Relaxed structures from a DFT study of interstitial F in amorphous Ga-Zn oxide (Ga:Zn = 1:5)

They can include metastable forms and reference structures, such as a clean host or a free molecule. Learned potentials proposed many of the starting structures, and made any amorphous part.

A periodic cell (FGa12O78Zn60, charge -1), relaxed in r2SCAN:
151
Lattice="12.428 0 0 0 12.428 0 0 0 12.428" pbc="T T T"
Zn 2.96 1.64 0.03
O 8.963 8.88 0.025
Zn 4.747 9.492 0.083
O 5.777 7.734 0.171
O 3.165 3.587 0.332
Zn 5.875 5.694 0.536
O 0.073 8.12 0.455
O 9.791 3.457 0.631
O 6.27 3.641 0.677
Zn 2.69 11.491 0.733
O 0.639 11.659 0.698
Zn 6.635 12.19 0.822
Zn 7.485 7.889 1.027
O 8.752 11.8 1.136
Zn 8.035 2.768 1.212
Zn 9.426 5.396 1.235
Zn 1.89 4.715 1.298
Zn 0.194 9.872 1.305
O 12.413 4.938 1.36
Ga 9.24 10.082 1.421
O 7.698 6.038 1.619
O 2.229 6.93 1.679
O 3.839 10.123 1.733
O 2.568 0.811 1.763
Zn 4.649 3.553 1.895
Zn 11.189 3.57 2.001
Zn 0.226 6.845 1.958
Zn 0.66 0.575 2.108
O 10.873 10.078 2.19
O 5.11 5.397 2.41
O 7.983 9.214 2.433
Zn 2.759 8.715 2.497
O 6.351 12.326 2.722
O 12.189 2.188 2.805
Zn 8.362 0.161 2.948
O 8.095 2.134 3.014
Zn 3.453 6.101 3.048
O 1.099 9.547 3.102
Zn 4.929 11.01 3.119
O 2.464 4.39 3.178
O 9.995 4.649 3.185
Zn 6.82 5.555 3.389
Zn 3.349 1.099 3.524
O 11.619 7.081 3.492
O 4.73 2.561 3.602
Ga 11.154 10.951 3.768
Zn 6.374 1.61 3.945
Zn 0.969 3.327 3.905
O 0.149 12.15 3.852
O 3.569 7.75 3.996
Zn 11.185 1.207 4.166
Ga 7.608 8.994 4.154
O 9.781 12.147 4.169
Zn 8.871 3.39 4.331
Zn 1.841 11.052 4.269
O 3.614 11.817 4.291
Ga 11.001 5.649 4.41
O 6.893 7.269 4.391
Zn 0.095 8.466 4.5
O 6.009 9.92 4.46
O 2.174 2.078 4.828
Zn 3.514 3.627 4.758
O 7.361 4.438 4.921
Zn 5.213 8.12 4.894
O 12.299 4.433 5.12
O 11.317 9.855 5.189
O 10.116 2.212 5.398
O 7.166 0.653 5.468
Zn 6.359 11.413 5.624
Zn 2.634 8.091 5.696
O 8.598 8.898 5.67
Zn 8.266 6.856 5.824
O 2.004 9.898 5.808
O 10.029 6.163 5.858
O 0.913 7.297 5.874
Zn 9.019 0.632 6.155
O 2.953 4.609 6.292
Zn 11.5 3.149 6.438
Zn 1.19 5.396 6.351
Ga 9.983 9.813 6.448
Zn 1.982 1.43 6.584
O 4.327 7.907 6.62
Zn 6.957 4.378 6.803
O 9.129 11.289 7.244
O 7.132 6.394 7.307
O 1.109 12.264 7.265
Ga 1.842 10.617 7.431
O 5.89 10.792 7.357
Zn 5.065 6.409 7.499
Zn 0.167 7.819 7.605
O 0.56 2.515 7.667
O 7.71 2.808 7.733
Zn 10.582 5.896 7.693
O 10.961 8.986 7.775
O 3.535 1.53 7.912
Zn 3.587 3.683 7.876
O 10.614 3.994 7.916
Zn 4.866 9.254 7.94
O 5.296 4.579 7.965
O 0.171 5.859 8.046
O 10.168 1.23 8.126
Zn 4.538 12.228 8.08
Zn 12.152 0.819 8.22
Ga 9.367 2.857 8.541
O 3.429 10.624 8.464
O 1.103 9.297 8.562
Zn 7.41 10.982 8.586
Zn 6.541 1.834 8.829
Zn 0.285 4.08 8.988
O 9.378 6.64 9.015
Ga 7.372 7.196 8.999
Zn 9.94 11.94 9.012
O 5.455 7.726 9.052
Zn 9.753 8.521 9.207
O 6.028 0.086 9.327
O 7.859 9.022 9.31
Zn 2.427 1.76 9.489
O 2.481 3.775 9.53
Ga 12.211 9.994 9.634
O 11.832 11.798 9.572
Zn 5.913 4.709 9.876
O 5.656 2.854 10.166
Zn 2.838 9.914 10.212
O 8.577 11.513 10.243
O 9.091 3.401 10.297
O 7.229 5.978 10.421
Zn 9.101 5.406 10.544
O 10.94 9.135 10.538
O 11.947 3.709 10.739
Zn 4.886 7.342 10.848
F 1.024 10.174 11.045
Zn 5.174 12.015 10.984
O 1.724 1.13 11.056
Ga 2.975 4.595 11.122
Zn 7.857 9.879 11.126
O 4.599 5.441 11.204
O 3.313 8.389 11.287
Zn 0.088 0.143 11.418
Ga 10.482 2.837 11.4
O 3.623 11.076 11.53
O 10.779 1.058 11.623
O 1.584 5.709 11.579
Zn 9.06 0.214 11.776
Ga 6.027 2.319 11.836
Zn 12.13 5.266 11.836
O 10.299 6.079 12.008
Zn 10.739 7.987 12.031
O 6.328 10.681 12.029
Zn 1.895 7.536 12.191
O 4.846 1.021 12.34
O 7.559 1.365 12.296

A periodic cell (FGa12O78Zn60, charge -1), relaxed in HSE06:
151
Lattice="12.428 0 0 0 12.428 0 0 0 12.428" pbc="T T T"
Zn 2.962 1.651 0.027
O 8.974 8.891 0.027
Zn 4.752 9.497 0.089
O 5.789 7.741 0.167
O 3.161 3.598 0.33
Zn 5.88 5.701 0.544
O 0.072 8.125 0.459
O 9.791 3.46 0.628
O 6.274 3.639 0.688
Zn 2.692 11.491 0.738
O 0.637 11.655 0.697
Zn 6.647 12.192 0.824
Zn 7.495 7.889 1.022
O 8.759 11.797 1.138
Zn 8.039 2.764 1.214
Zn 9.432 5.398 1.238
Zn 1.895 4.728 1.3
Zn 0.184 9.875 1.322
O 12.416 4.937 1.359
Ga 9.239 10.082 1.425
O 7.705 6.041 1.62
O 2.229 6.928 1.677
O 3.835 10.115 1.734
O 2.566 0.814 1.754
Zn 4.655 3.557 1.904
Zn 11.191 3.569 1.995
Zn 0.225 6.846 1.953
Zn 0.665 0.573 2.107
O 10.864 10.082 2.198
O 5.111 5.399 2.41
O 7.986 9.213 2.43
Zn 2.756 8.711 2.507
O 6.352 12.32 2.719
O 12.188 2.189 2.801
Zn 8.361 0.162 2.947
O 8.097 2.13 3.014
Zn 3.455 6.104 3.042
O 1.097 9.539 3.108
Zn 4.924 11.009 3.119
O 2.464 4.395 3.181
O 10.001 4.643 3.183
Zn 6.821 5.559 3.391
Zn 3.34 1.101 3.522
O 11.624 7.066 3.494
O 4.728 2.554 3.603
Ga 11.156 10.952 3.769
O 0.146 12.146 3.843
Zn 6.375 1.602 3.941
Zn 0.968 3.329 3.904
O 3.572 7.747 3.996
Zn 11.181 1.203 4.15
Ga 7.6 8.987 4.14
O 9.785 12.146 4.163
Zn 8.87 3.389 4.331
Zn 1.834 11.046 4.281
O 3.606 11.818 4.278
Ga 10.998 5.641 4.408
O 6.891 7.271 4.391
Zn 0.082 8.458 4.503
O 6.014 9.918 4.453
O 2.163 2.074 4.829
Zn 3.501 3.616 4.756
O 7.354 4.427 4.918
Zn 5.212 8.127 4.891
O 12.294 4.431 5.12
O 11.315 9.858 5.184
O 10.125 2.205 5.396
O 7.168 0.639 5.46
O 8.598 8.906 5.645
Zn 6.358 11.401 5.633
Zn 2.642 8.101 5.694
O 10.014 6.144 5.846
Zn 8.265 6.876 5.829
O 2.018 9.905 5.821
O 0.924 7.303 5.874
Zn 9.02 0.62 6.136
O 2.944 4.6 6.291
Zn 1.186 5.402 6.346
Zn 11.498 3.151 6.441
Ga 9.98 9.804 6.435
Zn 1.982 1.434 6.594
O 4.334 7.905 6.617
Zn 6.964 4.375 6.805
O 9.137 11.279 7.239
O 7.142 6.397 7.313
O 1.103 12.26 7.258
Ga 1.832 10.619 7.439
O 5.885 10.79 7.362
Zn 5.086 6.421 7.51
Zn 0.167 7.821 7.601
O 0.559 2.51 7.684
O 7.715 2.805 7.741
Zn 10.566 5.888 7.682
O 10.934 8.938 7.737
O 3.53 1.531 7.913
Zn 3.589 3.698 7.878
O 10.613 3.987 7.92
Zn 4.858 9.252 7.934
O 5.3 4.583 7.963
O 0.156 5.861 8.037
O 10.171 1.226 8.129
Zn 4.527 12.222 8.094
Zn 12.145 0.806 8.211
Ga 9.369 2.848 8.539
O 3.418 10.616 8.469
O 1.074 9.31 8.554
Zn 7.412 10.974 8.583
Zn 6.536 1.841 8.84
Zn 0.25 4.088 8.98
O 9.371 6.63 9.014
Ga 7.377 7.195 9.005
Zn 9.941 11.934 9.005
O 5.462 7.731 9.056
Zn 9.757 8.509 9.19
O 6.02 0.087 9.323
O 7.864 9.018 9.315
Zn 2.4 1.8 9.48
O 2.494 3.793 9.536
O 11.83 11.79 9.579
Ga 12.221 9.998 9.662
Zn 5.905 4.715 9.876
O 5.681 2.863 10.182
Zn 2.853 9.925 10.229
O 8.58 11.518 10.24
O 9.101 3.397 10.29
O 7.229 5.98 10.42
Zn 9.099 5.405 10.543
O 10.948 9.112 10.517
O 11.94 3.712 10.74
Zn 4.888 7.341 10.851
Zn 5.188 12.023 10.997
O 1.728 1.136 11.052
Ga 2.975 4.605 11.127
Zn 7.866 9.885 11.125
F 1.036 10.156 11.052
O 4.597 5.444 11.207
O 3.321 8.393 11.292
Zn 0.091 0.163 11.426
Ga 10.479 2.842 11.4
O 3.632 11.086 11.538
O 10.778 1.069 11.626
O 1.583 5.714 11.574
Zn 9.063 0.215 11.778
Ga 6.032 2.325 11.848
Zn 12.132 5.261 11.841
O 10.299 6.081 12.01
Zn 10.742 7.988 12.027
O 6.335 10.685 12.031
Zn 1.896 7.534 12.188
O 4.849 1.034 12.337
O 7.56 1.365 12.3
